Relaxed crystal structures

Sc6Ir5Zn (Immm), relaxed in r2SCAN:
{"group": "Immm", "cell": {"a": 4.58, "b": 6.389, "c": 13.775}, "sites": [["Sc", "4g", 0, 0.2465, 0], ["Sc", "8l", 0, 0.2514, 0.3317], ["Ir", "2b", 0, 0.5, 0.5], ["Ir", "4i", 0, 0, 0.1663], ["Ir", "4j", 0.5, 0, 0.3346], ["Zn", "2c", 0.5, 0.5, 0]]}

Ir5Be6Ga (Immm), relaxed in r2SCAN:
{"group": "Immm", "cell": {"a": 3.948, "b": 5.697, "c": 11.598}, "sites": [["Ir", "2a", 0, 0, 0], ["Ir", "4i", 0, 0, 0.3524], ["Ir", "4j", 0.5, 0, 0.1709], ["Be", "4h", 0, 0.2895, 0.5], ["Be", "8l", 0, 0.2286, 0.1776], ["Ga", "2d", 0.5, 0, 0.5]]}

ReIrGa2 (Fm-3m), relaxed in r2SCAN:
{"group": "Fm-3m", "cell": {"a": 6.074}, "sites": [["Re", "4a", 0, 0, 0], ["Ir", "4b", 0.5, 0.5, 0.5], ["Ga", "8c", 0.25, 0.25, 0.25]]}

MgIr2Si (Fm-3m), relaxed in r2SCAN:
{"group": "Fm-3m", "cell": {"a": 5.978}, "sites": [["Mg", "4a", 0, 0, 0], ["Si", "4b", 0.5, 0.5, 0.5], ["Ir", "8c", 0.25, 0.25, 0.25]]}
